Relaxed point defects in Si14C15Ge (Cm)

Each is one defect in a periodic cell, named by the atoms that it adds and removes. Nearby atoms may have rearranged, and its site needn't be the most stable one. Unless it was free, the lattice is the bulk crystal's, which may come from another functional.

B in place of one C atom (BC104Ge7Si98, charge -1), relaxed in r2SCAN+rVV10:
210
Lattice="-1.7813 0 12.6248 8.014 -10.7962 -0.0004 8.014 10.7962 -0.0004" pbc="T T T"
Si 2.675 -1.535 -0.001
Si 2.674 1.532 -0.001
C 5.278 -6.174 1.849
C 13.291 -1.538 1.849
C 13.29 1.542 1.848
C 5.278 6.177 1.849
C 8.068 -7.709 1.872
C 10.686 -6.17 1.895
C 8.083 -4.63 1.871
C 5.284 -3.109 1.851
C 10.695 -3.09 1.895
C 2.644 -1.553 1.898
C 8.104 -1.561 1.873
C 0.06 0 1.873
B 5.29 0.002 1.861
C 10.688 0 1.896
C 2.644 1.554 1.898
C 8.104 1.56 1.873
C 5.284 3.112 1.851
C 10.695 3.091 1.895
C 8.083 4.629 1.871
C 10.686 6.171 1.895
C 8.068 7.708 1.873
Ge 6.227 -7.71 2.532
Si 8.925 -6.171 2.518
Ge 6.235 -4.631 2.531
Si 11.562 -4.63 2.518
Si 3.55 -3.077 2.515
Si 8.932 -3.087 2.519
Si 0.903 -1.548 2.521
Ge 6.238 -1.543 2.543
Si 11.558 -1.543 2.518
Si 3.523 0.001 2.541
Si 8.917 -0.001 2.515
Ge 14.245 0.002 2.531
Si 0.903 1.547 2.521
Ge 6.238 1.546 2.543
Si 11.557 1.543 2.518
Si 3.55 3.077 2.516
Si 8.931 3.086 2.519
Ge 6.234 4.633 2.531
Si 11.561 4.63 2.518
Si 8.925 6.17 2.518
Ge 6.228 7.713 2.532
C 8.902 -6.169 4.418
C 11.577 -4.626 4.418
C 3.564 -3.084 4.419
C 8.905 -3.086 4.421
C 0.884 -1.544 4.422
C 11.577 -1.542 4.418
C 8.9 0 4.419
C 0.884 1.544 4.422
C 11.577 1.542 4.418
C 3.564 3.084 4.419
C 8.905 3.085 4.421
C 11.577 4.627 4.418
C 8.902 6.168 4.418
C 6.233 -7.711 4.503
C 6.235 -4.629 4.504
C 6.244 -1.559 4.529
C 3.539 0 4.453
C 14.247 0 4.503
C 6.244 1.559 4.53
C 6.235 4.63 4.504
C 6.234 7.712 4.503
Si 9.794 -4.626 5.047
Si 1.782 -3.086 5.047
Si 9.792 -1.541 5.047
Si 9.792 1.54 5.047
Si 1.782 3.085 5.047
Si 9.794 4.626 5.047
Si 7.13 -9.253 5.084
Si 7.131 -6.168 5.083
Si 4.444 -4.626 5.063
Si 7.133 -3.086 5.091
Si 12.458 -3.085 5.064
Si 4.448 -1.539 5.065
Si 1.774 0 5.061
Si 7.124 0 5.085
Si 12.458 0 5.064
Si 4.447 1.538 5.065
Si 7.132 3.086 5.091
Si 12.458 3.085 5.064
Si 4.444 4.626 5.063
Si 7.131 6.169 5.083
Si 7.131 9.253 5.084
C 9.795 -4.628 6.942
C 1.781 -3.086 6.942
C 9.793 -1.543 6.943
C 9.793 1.541 6.943
C 1.781 3.084 6.942
C 9.795 4.626 6.942
C 7.127 -9.254 6.964
C 7.129 -6.171 6.965
C 4.447 -4.629 6.951
C 7.133 -3.091 6.972
C 12.459 -3.085 6.952
C 4.447 -1.544 6.957
C 1.773 -0.001 6.952
C 7.129 -0.001 6.97
C 12.46 -0.001 6.952
C 4.447 1.543 6.956
C 7.133 3.089 6.972
C 12.459 3.083 6.951
C 4.447 4.628 6.951
C 7.129 6.17 6.965
C 7.127 9.253 6.964
Si 8.018 -7.713 7.585
Si 5.341 -6.171 7.58
Si 2.67 -4.628 7.579
Si 8.018 -4.629 7.588
Si 5.344 -3.088 7.581
Si 10.682 -3.085 7.579
Si 2.669 -1.544 7.582
Si 8.015 -1.543 7.589
Si 13.355 -1.543 7.579
Si -0.001 -0.001 7.587
Si 5.341 -0.001 7.585
Si 10.682 -0.001 7.579
Si 2.669 1.542 7.582
Si 8.015 1.542 7.589
Si 13.355 1.542 7.579
Si 5.343 3.086 7.581
Si 10.681 3.083 7.579
Si 2.67 4.626 7.579
Si 8.018 4.628 7.588
Si 5.342 6.17 7.58
Si 8.017 7.712 7.585
C 8.016 -7.716 9.473
C 5.344 -6.174 9.473
C 2.672 -4.628 9.474
C 8.018 -4.634 9.474
C 5.348 -3.093 9.467
C 10.682 -3.087 9.475
C 2.67 -1.545 9.472
C 8.015 -1.546 9.477
C 13.354 -1.543 9.472
C -0.006 -0.001 9.467
C 5.345 -0.001 9.474
C 10.682 -0.002 9.475
C 2.67 1.542 9.472
C 8.015 1.543 9.477
C 13.354 1.541 9.472
C 5.348 3.091 9.467
C 10.682 3.084 9.475
C 2.672 4.625 9.474
C 8.018 4.631 9.474
C 5.344 6.172 9.473
C 8.016 7.714 9.473
Si 7.124 -9.258 10.095
Si 4.452 -7.714 10.098
Si 7.128 -6.174 10.096
Si 4.457 -4.629 10.098
Si 9.792 -4.631 10.098
Si 1.78 -3.084 10.1
Si 7.126 -3.09 10.095
Si 4.459 -1.55 10.092
Si 9.789 -1.545 10.099
Si 1.772 -0.001 10.091
Si 7.124 -0.002 10.099
Si 12.465 -0.001 10.097
Si 4.458 1.548 10.092
Si 9.789 1.541 10.099
Si 1.78 3.081 10.1
Si 7.126 3.088 10.095
Si 4.457 4.627 10.098
Si 9.792 4.628 10.098
Si 7.128 6.172 10.096
Si 4.452 7.711 10.098
Si 7.124 9.255 10.095
C 7.125 -9.256 11.976
C 4.453 -7.713 11.985
C 7.129 -6.176 11.978
C 4.458 -4.631 11.985
C 9.791 -4.632 11.98
C 1.778 -3.081 11.981
C 7.13 -3.09 11.977
C 4.465 -1.557 11.957
C 9.788 -1.544 11.981
C 1.762 -0.001 11.952
C 7.124 -0.001 11.981
C 12.466 0 11.985
C 9.787 1.542 11.981
C 4.464 1.556 11.957
C 1.778 3.079 11.981
C 7.129 3.089 11.977
C 4.458 4.629 11.985
C 9.791 4.63 11.98
C 7.129 6.174 11.978
C 4.454 7.712 11.985
C 7.125 9.255 11.976
Si 6.243 -7.716 12.609
Si 3.554 -6.169 12.603
Si 8.908 -6.178 12.62
Si 6.246 -4.631 12.608
Si 3.56 -3.08 12.606
Si 8.904 -3.09 12.619
Si 6.238 -1.547 12.614
Si 11.564 -1.543 12.601
Si -1.772 -0.001 12.609
Si 3.558 -0.001 12.575
Si 8.899 -0.001 12.62
Si 6.238 1.546 12.614
Si 11.564 1.542 12.601
Si 3.56 3.079 12.607
Si 8.904 3.088 12.619
Si 6.246 4.63 12.608
Si 3.554 6.167 12.603
Si 8.908 6.175 12.62
Si 6.243 7.715 12.61

B in place of one C atom (BC104Ge7Si98, charge +1), relaxed in r2SCAN+rVV10:
210
Lattice="-1.7813 0 12.6248 8.014 -10.7962 -0.0004 8.014 10.7962 -0.0004" pbc="T T T"
C 5.278 -6.143 1.845
C 5.274 -3.033 1.84
C 13.295 -1.554 1.846
B 5.24 0.006 1.816
C 13.296 1.549 1.846
C 5.276 3.029 1.839
C 5.276 6.139 1.845
C 8.071 -7.702 1.868
C 10.692 -6.182 1.892
C 8.088 -4.62 1.869
C 10.703 -3.094 1.893
C 2.633 -1.556 1.89
C 8.116 -1.544 1.867
C 0.054 -0.001 1.87
C 10.71 -0.003 1.893
C 2.636 1.546 1.889
C 8.121 1.546 1.867
C 10.704 3.09 1.893
C 8.086 4.619 1.87
C 10.69 6.174 1.893
C 8.069 7.701 1.869
Ge 6.237 -7.701 2.537
Si 8.93 -6.174 2.523
Ge 6.254 -4.609 2.542
Si 11.562 -4.644 2.526
Si 3.535 -3.07 2.527
Si 8.952 -3.093 2.528
Si 0.888 -1.548 2.522
Si 11.57 -1.549 2.524
Si 8.963 -0.001 2.526
Ge 14.247 -0.002 2.536
Si 0.889 1.544 2.522
Si 11.57 1.545 2.524
Si 3.537 3.058 2.526
Si 8.952 3.091 2.527
Ge 6.253 4.601 2.542
Si 11.562 4.637 2.525
Si 8.928 6.171 2.522
Ge 6.235 7.696 2.537
Ge 6.318 -1.539 2.591
Si 3.479 -0.011 2.56
Ge 6.322 1.524 2.588
C 8.903 -6.169 4.417
C 11.579 -4.634 4.418
C 3.564 -3.081 4.418
C 8.909 -3.085 4.42
C 0.879 -1.546 4.419
C 11.582 -1.547 4.419
C 8.912 -0.002 4.421
C 0.879 1.543 4.418
C 11.582 1.542 4.419
C 3.563 3.076 4.417
C 8.91 3.083 4.421
C 11.581 4.63 4.418
C 8.903 6.166 4.417
C 6.232 -7.705 4.501
C 6.236 -4.618 4.501
C 6.245 -1.542 4.532
C 3.535 -0.002 4.451
C 14.246 -0.002 4.501
C 6.247 1.542 4.532
C 6.236 4.616 4.501
C 6.232 7.703 4.501
Si 1.778 -3.084 5.048
Si 1.777 3.08 5.048
Si 7.126 -9.253 5.084
Si 7.134 -6.169 5.086
Si 4.443 -4.624 5.067
Si 9.799 -4.631 5.051
Si 7.147 -3.091 5.101
Si 12.459 -3.09 5.068
Si 4.438 -1.539 5.073
Si 9.805 -1.545 5.055
Si 1.762 -0.001 5.063
Si 7.152 0 5.11
Si 12.46 -0.002 5.068
Si 4.44 1.535 5.072
Si 9.804 1.542 5.053
Si 7.146 3.088 5.101
Si 12.458 3.086 5.067
Si 4.443 4.619 5.065
Si 9.8 4.628 5.05
Si 7.135 6.165 5.085
Si 7.127 9.25 5.085
C 4.447 -4.626 6.95
C 9.796 -4.628 6.941
C 1.779 -3.085 6.938
C 9.797 -1.544 6.944
C 1.768 -0.001 6.948
C 9.797 1.542 6.942
C 1.777 3.084 6.937
C 4.446 4.626 6.948
C 9.796 4.628 6.94
C 7.123 -9.251 6.96
C 7.128 -6.167 6.961
C 7.135 -3.086 6.971
C 12.46 -3.088 6.951
C 4.448 -1.544 6.953
C 7.137 -0.001 6.977
C 12.46 -0.001 6.952
C 4.448 1.542 6.953
C 7.135 3.087 6.97
C 12.46 3.087 6.951
C 7.129 6.166 6.961
C 7.124 9.25 6.96
Si 8.014 -7.712 7.583
Si 5.341 -6.169 7.58
Si 2.669 -4.625 7.577
Si 8.021 -4.631 7.588
Si 5.345 -3.087 7.578
Si 10.685 -3.087 7.58
Si 2.665 -1.542 7.573
Si 8.023 -1.544 7.593
Si 13.353 -1.544 7.58
Si -0.009 0 7.582
Si 5.345 0 7.577
Si 10.684 0 7.58
Si 2.665 1.542 7.573
Si 8.023 1.544 7.591
Si 13.352 1.543 7.58
Si 5.344 3.087 7.576
Si 10.684 3.086 7.578
Si 2.668 4.624 7.577
Si 8.021 4.63 7.588
Si 5.342 6.167 7.58
Si 8.015 7.711 7.582
C 8.012 -7.712 9.469
C 5.343 -6.168 9.473
C 2.671 -4.623 9.471
C 8.018 -4.629 9.473
C 5.349 -3.09 9.464
C 10.684 -3.087 9.473
C 2.669 -1.542 9.463
C 8.018 -1.543 9.477
C 13.352 -1.544 9.472
C -0.014 0 9.461
C 5.348 0 9.463
C 10.682 0.001 9.474
C 2.668 1.543 9.463
C 8.017 1.545 9.474
C 13.351 1.544 9.472
C 5.349 3.091 9.462
C 10.683 3.087 9.472
C 2.67 4.624 9.471
C 8.018 4.63 9.473
C 5.343 6.168 9.472
C 8.013 7.713 9.469
Si 7.119 -9.254 10.089
Si 4.45 -7.708 10.095
Si 7.126 -6.169 10.092
Si 4.454 -4.624 10.092
Si 9.793 -4.629 10.093
Si 1.776 -3.081 10.088
Si 7.129 -3.086 10.091
Si 4.458 -1.546 10.07
Si 9.793 -1.543 10.095
Si 1.763 0 10.071
Si 7.128 0.001 10.089
Si 12.464 0 10.094
Si 4.458 1.547 10.068
Si 9.793 1.544 10.094
Si 1.775 3.082 10.089
Si 7.129 3.088 10.09
Si 4.453 4.625 10.091
Si 9.793 4.63 10.092
Si 7.126 6.171 10.091
Si 4.452 7.709 10.095
Si 7.12 9.254 10.089
C 4.47 -1.552 11.948
C 1.749 -0.001 11.936
C 4.471 1.553 11.945
C 7.118 -9.253 11.973
C 4.452 -7.705 11.986
C 7.127 -6.167 11.977
C 4.455 -4.618 11.986
C 9.789 -4.632 11.978
C 1.772 -3.079 11.974
C 7.131 -3.083 11.977
C 9.791 -1.544 11.978
C 7.132 0.001 11.976
C 12.465 0 11.985
C 9.79 1.543 11.977
C 1.772 3.078 11.974
C 7.131 3.086 11.975
C 4.455 4.618 11.985
C 9.789 4.632 11.976
C 7.127 6.167 11.977
C 4.452 7.705 11.986
C 7.118 9.252 11.973
Si 3.539 0.002 12.52
Si 6.24 -7.709 12.604
Si 3.55 -6.159 12.595
Si 8.905 -6.175 12.614
Si 6.245 -4.622 12.604
Si 3.549 -3.065 12.584
Si 8.909 -3.087 12.614
Si 0.88 -1.537 12.609
Si 6.245 -1.539 12.6
Si 11.566 -1.546 12.597
Si -1.776 -0.001 12.605
Si 8.91 0 12.615
Si 0.881 1.535 12.609
Si 6.247 1.543 12.599
Si 11.565 1.546 12.597
Si 3.55 3.066 12.582
Si 8.91 3.087 12.614
Si 6.245 4.623 12.604
Si 3.55 6.159 12.595
Si 8.905 6.174 12.614
Si 6.24 7.708 12.604

B in place of one C atom (BC104Ge7Si98, atomic moments summing to 0.7 μB), relaxed in r2SCAN+rVV10:
210
Lattice="-1.7813 0 12.6248 8.014 -10.7962 -0.0004 8.014 10.7962 -0.0004" pbc="T T T"
C 5.278 -6.149 1.848
C 5.279 -3.057 1.844
C 13.292 -1.546 1.848
B 5.256 0.005 1.831
C 13.293 1.549 1.848
C 5.281 3.063 1.845
C 5.277 6.155 1.848
C 8.068 -7.708 1.872
C 10.69 -6.176 1.895
C 8.086 -4.624 1.871
C 10.698 -3.09 1.895
C 2.638 -1.551 1.894
C 8.11 -1.549 1.869
C 0.056 -0.001 1.871
C 10.701 0.002 1.895
C 2.639 1.552 1.893
C 8.114 1.552 1.87
C 10.7 3.094 1.896
C 8.087 4.624 1.871
C 10.689 6.177 1.894
C 8.068 7.707 1.872
Ge 6.231 -7.701 2.534
Si 8.926 -6.174 2.52
Ge 6.246 -4.611 2.539
Si 11.561 -4.636 2.522
Si 3.54 -3.069 2.522
Si 8.941 -3.09 2.524
Si 0.894 -1.547 2.522
Si 11.563 -1.545 2.522
Si 8.945 0 2.521
Ge 14.245 0.001 2.533
Si 0.895 1.544 2.522
Si 11.564 1.548 2.522
Si 3.542 3.067 2.521
Si 8.944 3.09 2.524
Ge 6.247 4.615 2.538
Si 11.562 4.638 2.523
Si 8.925 6.173 2.52
Ge 6.231 7.704 2.534
Ge 6.287 -1.533 2.571
Si 3.492 -0.002 2.552
Ge 6.29 1.535 2.571
C 8.902 -6.17 4.417
C 11.577 -4.63 4.418
C 3.562 -3.081 4.419
C 8.907 -3.087 4.421
C 0.878 -1.545 4.421
C 11.578 -1.543 4.419
C 8.906 0.001 4.421
C 0.88 1.543 4.421
C 11.579 1.544 4.42
C 3.564 3.08 4.418
C 8.908 3.086 4.422
C 11.578 4.63 4.419
C 8.901 6.168 4.418
C 6.233 -7.709 4.502
C 6.238 -4.623 4.504
C 6.245 -1.547 4.53
C 3.535 -0.002 4.452
C 14.245 0 4.502
C 6.248 1.549 4.531
C 6.237 4.622 4.504
C 6.231 7.709 4.502
Si 1.777 -3.084 5.049
Si 1.779 3.082 5.048
Si 7.127 -9.253 5.086
Si 7.133 -6.169 5.086
Si 4.444 -4.624 5.063
Si 9.796 -4.63 5.051
Si 7.14 -3.088 5.097
Si 12.457 -3.087 5.066
Si 4.442 -1.539 5.068
Si 9.797 -1.543 5.051
Si 1.766 -0.001 5.063
Si 7.141 0.001 5.102
Si 12.458 0 5.066
Si 4.443 1.537 5.066
Si 9.798 1.543 5.052
Si 7.14 3.088 5.099
Si 12.459 3.088 5.066
Si 4.444 4.623 5.064
Si 9.796 4.63 5.051
Si 7.131 6.169 5.086
Si 7.126 9.252 5.086
C 4.447 -4.627 6.948
C 9.795 -4.63 6.943
C 1.779 -3.086 6.941
C 9.795 -1.543 6.944
C 9.796 1.542 6.945
C 1.78 3.083 6.941
C 4.447 4.625 6.949
C 9.795 4.628 6.944
C 7.124 -9.254 6.963
C 7.13 -6.17 6.965
C 7.135 -3.089 6.971
C 12.458 -3.087 6.951
C 4.447 -1.543 6.953
C 1.77 -0.001 6.951
C 7.135 0 6.976
C 12.458 0 6.952
C 4.448 1.542 6.953
C 7.135 3.087 6.973
C 12.459 3.085 6.952
C 7.128 6.168 6.965
C 7.123 9.252 6.963
Si 8.016 -7.714 7.585
Si 5.341 -6.169 7.579
Si 2.67 -4.626 7.578
Si 8.019 -4.63 7.589
Si 5.344 -3.087 7.576
Si 10.682 -3.087 7.58
Si 2.666 -1.543 7.578
Si 8.02 -1.544 7.591
Si 13.351 -1.544 7.58
Si -0.006 -0.001 7.586
Si 5.344 -0.001 7.579
Si 10.682 -0.001 7.581
Si 2.667 1.541 7.578
Si 8.02 1.544 7.593
Si 13.353 1.543 7.58
Si 5.344 3.086 7.578
Si 10.683 3.086 7.581
Si 2.67 4.624 7.579
Si 8.019 4.629 7.59
Si 5.34 6.168 7.58
Si 8.015 7.712 7.585
C 8.014 -7.715 9.473
C 5.344 -6.171 9.472
C 2.672 -4.627 9.473
C 8.017 -4.633 9.474
C 5.348 -3.091 9.462
C 10.682 -3.087 9.474
C 2.669 -1.544 9.468
C 8.017 -1.545 9.476
C 13.352 -1.544 9.472
C -0.01 -0.001 9.465
C 5.348 -0.001 9.466
C 10.682 -0.002 9.475
C 2.67 1.543 9.469
C 8.017 1.543 9.479
C 13.353 1.542 9.472
C 5.349 3.089 9.464
C 10.683 3.085 9.475
C 2.671 4.625 9.474
C 8.018 4.63 9.475
C 5.343 6.169 9.473
C 8.014 7.713 9.473
Si 7.121 -9.257 10.093
Si 4.452 -7.712 10.096
Si 7.126 -6.173 10.094
Si 4.456 -4.626 10.093
Si 9.791 -4.631 10.096
Si 1.778 -3.084 10.095
Si 7.127 -3.089 10.091
Si 4.459 -1.547 10.078
Si 9.791 -1.545 10.098
Si 1.767 -0.001 10.08
Si 7.127 -0.002 10.095
Si 12.465 -0.001 10.096
Si 4.46 1.546 10.079
Si 9.792 1.542 10.099
Si 1.778 3.081 10.096
Si 7.128 3.087 10.093
Si 4.456 4.624 10.094
Si 9.793 4.628 10.096
Si 7.126 6.171 10.094
Si 4.451 7.71 10.096
Si 7.121 9.255 10.092
C 1.755 0 11.943
C 7.121 -9.255 11.975
C 4.453 -7.71 11.986
C 7.128 -6.173 11.978
C 4.458 -4.624 11.985
C 9.79 -4.631 11.979
C 1.775 -3.08 11.979
C 7.13 -3.089 11.975
C 4.468 -1.554 11.95
C 9.788 -1.545 11.98
C 7.129 -0.001 11.979
C 12.465 -0.001 11.985
C 9.789 1.543 11.981
C 4.468 1.554 11.951
C 1.776 3.08 11.979
C 7.131 3.087 11.977
C 4.458 4.625 11.985
C 9.791 4.63 11.979
C 7.128 6.172 11.978
C 4.452 7.709 11.986
C 7.121 9.254 11.975
Si 3.548 0.001 12.538
Si 6.241 -7.714 12.609
Si 3.554 -6.164 12.598
Si 8.906 -6.175 12.618
Si 6.247 -4.628 12.607
Si 3.557 -3.072 12.591
Si 8.905 -3.089 12.618
Si 0.886 -1.536 12.615
Si 6.243 -1.544 12.604
Si 11.564 -1.545 12.6
Si -1.776 -0.001 12.608
Si 8.906 -0.001 12.618
Si 0.886 1.535 12.616
Si 6.245 1.544 12.605
Si 11.566 1.543 12.6
Si 3.557 3.073 12.592
Si 8.907 3.087 12.618
Si 6.247 4.627 12.606
Si 3.552 6.163 12.598
Si 8.907 6.173 12.617
Si 6.24 7.713 12.608
